Relaxed surfaces of Ni7B3 (P63mc)

Miller indices refer to the conventional cell with roughly a = 7.0 Å, c = 4.4 Å. A slab's termination, or an adsorbate's site, needn't be the most stable one. Unless it was free, the lattice is the bulk crystal's, which may come from another functional.

A (0001) slab (12 B and 28 Ni atoms), relaxed in RPBE with the first 23 atoms held:
40
Lattice="7.036 0 0 -3.518 6.0933 0 0 0 21.8145" pbc="T T F"
B 1.879 1.085 6.048
B 5.157 1.085 6.048
B 3.518 3.924 6.048
Ni 0 1.61 6.104
Ni -2.123 5.288 6.104
Ni 2.123 5.288 6.104
Ni 3.518 0.494 6.861
Ni 2.187 2.8 6.861
Ni 4.849 2.8 6.861
Ni 0 4.062 7.01
B 0 2.301 7.945
B -1.525 4.943 7.945
B 1.525 4.943 7.945
Ni 1.306 0.754 8.303
Ni 5.73 0.754 8.303
Ni 3.518 4.585 8.303
Ni -1.296 3.314 9.135
Ni 1.296 3.314 9.135
Ni 0 5.558 9.135
Ni 3.518 2.031 9.164
B 1.993 1.151 10.151
B 5.043 1.151 10.151
B 3.518 3.792 10.151
Ni 0 1.525 10.504
Ni -2.197 5.331 10.504
Ni 2.197 5.331 10.504
Ni 3.518 0.519 11.331
Ni 2.208 2.787 11.331
Ni 4.828 2.787 11.331
Ni 0 4.062 11.335
B 0 2.304 12.407
B -1.522 4.941 12.407
B 1.522 4.941 12.407
Ni 1.347 0.778 12.601
Ni 5.689 0.778 12.601
Ni 3.518 4.538 12.601
Ni 3.518 2.031 13.337
Ni -1.314 3.303 13.519
Ni 1.314 3.303 13.519
Ni 0 5.58 13.519

A (0001) slab (12 B and 28 Ni atoms), relaxed in RPBE with the first 24 atoms held:
40
Lattice="7.036 0 0 -3.518 6.0933 0 0 0 21.8145" pbc="T T F"
Ni -1.317 3.302 5.79
Ni 1.317 3.302 5.79
Ni 0 5.583 5.79
Ni 3.518 2.031 5.964
Ni 1.347 0.777 6.702
Ni 5.689 0.777 6.702
Ni 3.518 4.538 6.702
B 0 2.3 6.9
B -1.527 4.944 6.9
B 1.527 4.944 6.9
Ni 0 4.062 7.945
Ni 3.518 0.535 7.974
Ni 2.222 2.779 7.974
Ni 4.814 2.779 7.974
Ni 0 1.508 8.806
Ni -2.212 5.339 8.806
Ni 2.212 5.339 8.806
B 1.993 1.151 9.164
B 5.043 1.151 9.164
B 3.518 3.792 9.164
Ni 3.518 2.031 10.151
Ni -1.296 3.314 10.18
Ni 1.296 3.314 10.18
Ni 0 5.558 10.18
Ni 1.321 0.763 11.009
Ni 5.715 0.763 11.009
Ni 3.518 4.568 11.009
B 0 2.299 11.354
B -1.527 4.944 11.354
B 1.527 4.944 11.354
Ni 0 4.062 12.295
Ni 3.518 0.493 12.455
Ni 2.186 2.8 12.455
Ni 4.85 2.8 12.455
Ni 0 1.61 13.199
Ni -2.124 5.289 13.199
Ni 2.124 5.289 13.199
B 1.878 1.084 13.264
B 5.158 1.084 13.264
B 3.518 3.925 13.264

A (0001) slab with CO added as an adsorbate (12 B, 1 C, 28 Ni and 1 O atoms), relaxed in RPBE with the first 23 atoms held:
42
Lattice="7.036 0 0 -3.518 6.0933 0 0 0 21.8145" pbc="T T F"
B 1.879 1.085 6.048
B 5.157 1.085 6.048
B 3.518 3.924 6.048
Ni 0 1.61 6.104
Ni -2.123 5.288 6.104
Ni 2.123 5.288 6.104
Ni 3.518 0.494 6.861
Ni 2.187 2.8 6.861
Ni 4.849 2.8 6.861
Ni 0 4.062 7.01
B 0 2.301 7.945
B -1.525 4.943 7.945
B 1.525 4.943 7.945
Ni 1.306 0.754 8.303
Ni 5.73 0.754 8.303
Ni 3.518 4.585 8.303
Ni -1.296 3.314 9.135
Ni 1.296 3.314 9.135
Ni 0 5.558 9.135
Ni 3.518 2.031 9.164
B 1.993 1.151 10.151
B 5.043 1.151 10.151
B 3.518 3.792 10.151
Ni 0 1.517 10.487
Ni -2.204 5.335 10.487
Ni 2.204 5.335 10.487
Ni 3.517 0.507 11.348
Ni 2.198 2.794 11.348
Ni 4.838 2.793 11.348
Ni 0 4.062 11.303
B -0.002 2.299 12.369
B -1.526 4.945 12.369
B 1.527 4.943 12.369
Ni 1.337 0.773 12.599
Ni 5.698 0.772 12.6
Ni 3.518 4.549 12.599
Ni 3.518 2.031 13.355
Ni -1.278 3.325 13.566
Ni 1.276 3.324 13.566
Ni 0 5.537 13.566
C 0 4.062 14.902
O -0.001 4.062 16.091

A (0001) slab with CO added as an adsorbate (12 B, 1 C, 28 Ni and 1 O atoms), relaxed in RPBE with the first 23 atoms held:
42
Lattice="7.036 0 0 -3.518 6.0933 0 0 0 21.8145" pbc="T T F"
B 1.879 1.085 6.048
B 5.157 1.085 6.048
B 3.518 3.924 6.048
Ni 0 1.61 6.104
Ni -2.123 5.288 6.104
Ni 2.123 5.288 6.104
Ni 3.518 0.494 6.861
Ni 2.187 2.8 6.861
Ni 4.849 2.8 6.861
Ni 0 4.062 7.01
B 0 2.301 7.945
B -1.525 4.943 7.945
B 1.525 4.943 7.945
Ni 1.306 0.754 8.303
Ni 5.73 0.754 8.303
Ni 3.518 4.585 8.303
Ni -1.296 3.314 9.135
Ni 1.296 3.314 9.135
Ni 0 5.558 9.135
Ni 3.518 2.031 9.164
B 1.993 1.151 10.151
B 5.043 1.151 10.151
B 3.518 3.792 10.151
Ni -0.012 1.51 10.525
Ni -2.196 5.329 10.504
Ni 2.202 5.35 10.538
Ni 3.54 0.523 11.326
Ni 2.2 2.781 11.328
Ni 4.821 2.796 11.327
Ni -0.007 4.062 11.349
B 0.077 2.297 12.389
B -1.553 4.901 12.416
B 1.51 4.976 12.415
Ni 1.375 0.757 12.594
Ni 3.509 4.541 12.597
Ni 5.715 0.797 12.799
Ni 3.52 2.025 13.401
Ni 1.35 3.321 13.518
Ni -0.04 5.538 13.52
Ni -1.245 3.236 13.556
C 4.966 1.595 14.506
O 5.182 1.38 15.662

A (0001) slab with CO added as an adsorbate (12 B, 1 C, 28 Ni and 1 O atoms), relaxed in RPBE with the first 23 atoms held:
42
Lattice="7.036 0 0 -3.518 6.0933 0 0 0 21.8145" pbc="T T F"
B 1.879 1.085 6.048
B 5.157 1.085 6.048
B 3.518 3.924 6.048
Ni 0 1.61 6.104
Ni -2.123 5.288 6.104
Ni 2.123 5.288 6.104
Ni 3.518 0.494 6.861
Ni 2.187 2.8 6.861
Ni 4.849 2.8 6.861
Ni 0 4.062 7.01
B 0 2.301 7.945
B -1.525 4.943 7.945
B 1.525 4.943 7.945
Ni 1.306 0.754 8.303
Ni 5.73 0.754 8.303
Ni 3.518 4.585 8.303
Ni -1.296 3.314 9.135
Ni 1.296 3.314 9.135
Ni 0 5.558 9.135
Ni 3.518 2.031 9.164
B 1.993 1.151 10.151
B 5.043 1.151 10.151
B 3.518 3.792 10.151
Ni 0 1.53 10.512
Ni -2.216 5.328 10.533
Ni 2.216 5.328 10.533
Ni 3.518 0.511 11.329
Ni 2.212 2.789 11.322
Ni 4.824 2.789 11.322
Ni 0 4.056 11.351
B 0 2.306 12.432
B -1.516 4.967 12.403
B 1.516 4.967 12.403
Ni 1.346 0.794 12.6
Ni 5.69 0.794 12.6
Ni 3.518 4.555 12.788
Ni 3.518 2.028 13.397
Ni -1.313 3.344 13.537
Ni 1.313 3.344 13.537
Ni 0 5.603 13.522
C 3.518 3.535 14.483
O 3.518 3.835 15.639

A (0001) slab with CO added as an adsorbate (12 B, 1 C, 28 Ni and 1 O atoms), relaxed in RPBE with the first 23 atoms held:
42
Lattice="7.036 0 0 -3.518 6.0933 0 0 0 21.8145" pbc="T T F"
B 1.879 1.085 6.048
B 5.157 1.085 6.048
B 3.518 3.924 6.048
Ni 0 1.61 6.104
Ni -2.123 5.288 6.104
Ni 2.123 5.288 6.104
Ni 3.518 0.494 6.861
Ni 2.187 2.8 6.861
Ni 4.849 2.8 6.861
Ni 0 4.062 7.01
B 0 2.301 7.945
B -1.525 4.943 7.945
B 1.525 4.943 7.945
Ni 1.306 0.754 8.303
Ni 5.73 0.754 8.303
Ni 3.518 4.585 8.303
Ni -1.296 3.314 9.135
Ni 1.296 3.314 9.135
Ni 0 5.558 9.135
Ni 3.518 2.031 9.164
B 1.993 1.151 10.151
B 5.043 1.151 10.151
B 3.518 3.792 10.151
Ni 0 1.537 10.486
Ni -2.187 5.325 10.486
Ni 2.188 5.325 10.486
Ni 3.518 0.524 11.329
Ni 2.213 2.785 11.329
Ni 4.823 2.784 11.33
Ni 0 4.062 11.334
B 0 2.308 12.405
B -1.519 4.939 12.405
B 1.52 4.94 12.405
Ni 1.324 0.765 12.538
Ni 5.711 0.765 12.539
Ni 3.518 4.563 12.539
Ni 3.518 2.031 13.435
Ni -1.304 3.309 13.519
Ni 1.306 3.309 13.519
Ni 0.001 5.569 13.519
C 3.486 2.013 15.177
O 3.464 2 16.34
